Relaxed structures from a DFT study of these cases:
- tetrakis(ethylmethylamido)hafnium adsorbed on a full inhibitor layer of aniline (bound by aniline + OH* → C6H6N* + H2O; 4.2 per nm²) on amorphous HfO2 with 6.7 OH per nm²
- the reaction Hf(NEtMe)4 → HfC12H32N4(H)* (in which the surface's O-H bond parts, with what it took from the surface in brackets; Hf(NEtMe)4 = tetrakis(ethylmethylamido)hafnium) at a full inhibitor layer of aniline (bound by aniline + OH* → C6H6N* + H2O; 4.2 per nm²) on amorphous HfO2 with 6.7 OH per nm²
- the reaction O-H* + Hf(NEtMe)4 → O-Hf(NEtMe)3* + HNEtMe (Hf(NEtMe)4 = tetrakis(ethylmethylamido)hafnium) at a full inhibitor layer of aniline (bound by aniline + OH* → C6H6N* + H2O; 4.2 per nm²) on amorphous HfO2 with 6.7 OH per nm²
- the reaction [C6H5N]H* + Hf(NEtMe)4 → [C6H5N]Hf(NEtMe)3* + HNEtMe (Hf(NEtMe)4 = tetrakis(ethylmethylamido)hafnium) at a full inhibitor layer of aniline (bound by aniline + OH* → C6H6N* + H2O; 4.2 per nm²) on amorphous HfO2 with 6.7 OH per nm²
- tetrakis(ethylmethylamido)hafnium adsorbed on a full inhibitor layer of aniline (bound by aniline + OH* → C6H6N* + H2O; 4.2 per nm²), less one molecule per cell, on amorphous HfO2 with 6.7 OH per nm²
- the reaction Hf(NEtMe)4 → HfC12H32N4(H)* (in which the surface's O-H bond parts, with what it took from the surface in brackets; Hf(NEtMe)4 = tetrakis(ethylmethylamido)hafnium) at a full inhibitor layer of aniline (bound by aniline + OH* → C6H6N* + H2O; 4.2 per nm²), less one molecule per cell, on amorphous HfO2 with 6.7 OH per nm²
- the reaction [C6H5N]H* + Hf(NEtMe)4 → [C6H5N]Hf(NEtMe)3* + HNEtMe (Hf(NEtMe)4 = tetrakis(ethylmethylamido)hafnium) at a full inhibitor layer of aniline (bound by aniline + OH* → C6H6N* + H2O; 4.2 per nm²), less one molecule per cell, on amorphous HfO2 with 6.7 OH per nm²
- the reaction O-H* + Hf(NEtMe)4 → O-Hf(NEtMe)3* + HNEtMe (Hf(NEtMe)4 = tetrakis(ethylmethylamido)hafnium) at a full inhibitor layer of aniline (bound by aniline + OH* → C6H6N* + H2O; 4.2 per nm²), less one molecule per cell, on amorphous HfO2 with 6.7 OH per nm²

They can include metastable forms and reference structures, such as a clean host or a free molecule. Learned potentials proposed many of the starting structures, and made any amorphous part.

A slab (C33H57Hf29N7O59), relaxed in r2SCAN+rVV10 with the first 49 atoms held:
185
Lattice="11.0452 0 0 -0.3012 10.8186 0 0 0 35" pbc="T T F"
H 3.936 6.808 6
O 4.147 7.473 6.655
H 0.503 1.544 7.021
H 2.618 3.776 7.005
O 1.034 0.885 7.479
O 1.971 3.436 7.627
H 6.892 8.544 7.691
O 1.544 9.102 7.869
O 9.528 8.735 8.066
Hf 3.057 7.979 8.209
H 4.377 10.627 8.22
O 2.018 6.307 8.3
O 4.565 9.685 8.311
O 6.901 8.257 8.61
Hf -0.088 9.996 8.559
O 10.165 4.413 8.75
Hf 2.333 1.742 8.914
O 4.261 1.958 8.916
Hf 1.026 4.792 8.981
H 6.879 6.044 8.958
O 9.872 0.572 9.287
O 6.962 5.309 9.578
O 7.571 2.533 9.751
Hf 8.725 8.243 9.782
O 1.72 0.124 9.932
Hf 5.617 9.168 10.042
O 1.548 3.061 10.13
Hf 8.717 4.309 10.109
O 3.958 7.954 10.117
Hf 5.618 2.347 10.356
O 9.403 6.454 10.389
O 10.53 9.066 10.431
O 5.564 0.263 10.567
Hf 8.797 1.012 10.78
O 7.66 9.826 10.836
O 0.983 5.385 10.872
O 5.046 4.194 10.951
O 6.887 7.56 10.973
O 9.74 2.813 11.216
Hf 6.206 5.764 11.69
O 1.466 8.172 11.661
Hf 0.733 10.249 11.7
Hf -0.152 6.857 11.828
Hf 0.517 3.438 11.92
O 7.726 4.499 11.956
O 4.279 2.079 12.061
O 6.846 1.814 12.203
Hf 3.387 7.977 12.179
O 5.192 9.052 12.168
O 9.975 0.187 12.26
O 1.008 1.498 12.366
O 4.174 6.131 12.354
O 10.295 5.038 12.612
O 2.78 10.182 12.554
Hf 5.155 0.304 12.65
Hf 7.386 8.704 12.748
Hf 4.04 3.946 12.8
O 9.414 8.105 12.806
O 2.066 4.066 13.156
O 6.756 6.904 13.466
O 6.706 10.469 13.495
Hf 7.452 3.17 13.595
O 5.79 4.373 13.614
O 0.433 9.908 13.733
O 0.407 6.849 13.928
Hf 10.772 1.077 13.997
O -0.026 3.155 14.22
O 3.004 8.097 14.244
O 8.847 1.781 14.266
O 4.408 0.096 14.55
O 3.876 2.779 14.649
Hf 10.259 5.131 14.604
O 8.285 4.752 14.762
Hf 10.151 8.617 14.758
Hf 2.221 10.09 14.758
O 7.936 8.754 14.868
O 6.481 1.902 15.003
H 5.665 5.073 14.959
O 1.575 1.216 15.099
Hf 1.911 3.35 15.084
Hf 7.871 0.199 15.157
O 3.208 5.138 15.288
Hf 7.488 6.703 15.354
Hf 1.937 6.814 15.379
O 9.599 10.542 15.369
O 9.505 6.832 15.615
Hf 4.758 1.553 15.928
O 0.8 5.006 15.867
O 5.799 5.539 15.867
O 0.97 8.598 15.874
O 6.023 10.688 16.508
H 5.94 9.774 16.812
N 3.098 10.662 16.866
O 3.018 3.079 17.014
Hf 4.253 4.901 17.035
H 3.829 9.955 16.961
O 3.206 6.841 17.086
N 6.857 7.546 17.253
H 1.143 1.168 17.402
N 5.635 3.062 17.499
H 5.874 7.432 17.488
H 9.493 7.876 17.553
C 7.057 3.098 17.719
H 2.599 2.772 17.832
C 9.879 3.128 17.814
H -0.082 3.16 17.837
C 7.766 4.296 17.774
C 9.158 4.314 17.815
H 7.235 5.241 17.8
C 7.796 1.916 17.88
C 9.186 1.923 17.892
H 9.682 5.264 17.854
H 2.976 7.248 17.927
H 7.273 0.981 18.02
H 9.713 0.98 17.991
C 2.429 10.726 18.098
C 7.488 8.32 18.209
C 8.889 8.444 18.248
C 1.587 0.704 18.276
H 5.194 2.731 18.361
N 4.101 5.154 19.111
H 3.781 9.395 19.099
H 5.681 8.906 19.224
C 6.763 9.009 19.203
C 9.516 9.224 19.207
H 10.598 9.288 19.195
C 2.899 10.018 19.216
C 1.004 0.839 19.531
H 0.126 1.464 19.641
C 2.796 5.321 19.637
H 2.801 7.477 19.699
H 2.445 3.204 19.853
C 2.229 6.58 19.914
C 2.033 4.196 20.012
H 8.473 5.645 20.021
H 4 1.615 20.191
H 6.969 6.519 20.208
C 7.396 9.794 20.155
C 8.782 9.915 20.166
H 5.676 2.235 20.281
H 9.241 3.328 20.479
C 0.99 6.712 20.525
C 2.292 10.131 20.458
C 1.503 0.154 20.634
C 0.808 4.327 20.647
H 8.032 2.073 20.675
C 7.661 5.842 20.731
H 0.598 7.703 20.725
C 4.8 1.94 20.876
C 0.274 5.584 20.905
H 6.798 10.314 20.896
H 9.276 10.533 20.905
H 0.275 3.436 20.953
Hf 4.966 4.841 21.031
C 8.642 2.796 21.218
N 6.972 4.646 21.171
H 2.685 9.573 21.3
H 5.116 1.05 21.437
H 10.364 5.683 21.403
H 3.909 7.845 21.423
H 1.036 0.256 21.606
H 8.076 6.412 21.579
N 4.396 3.032 21.74
H 9.313 2.245 21.884
C 7.766 3.763 22.005
H 2.479 2.298 22.172
H 6.189 8.39 22.392
N 4.572 6.211 22.482
C 4.173 7.6 22.454
H 7.088 3.188 22.646
C 3.36 2.699 22.698
H 8.396 4.368 22.678
H 4.941 9.606 22.713
C 5.251 8.578 22.92
H 3.258 7.755 23.052
H 3.032 3.628 23.175
H 4.055 0.736 23.341
C 3.794 1.705 23.77
H 5.233 4.688 23.777
C 5.005 5.76 23.796
H 5.437 8.504 23.992
H 5.907 6.273 24.152
H 4.662 2.078 24.318
H 2.983 1.538 24.483
H 4.213 5.905 24.547
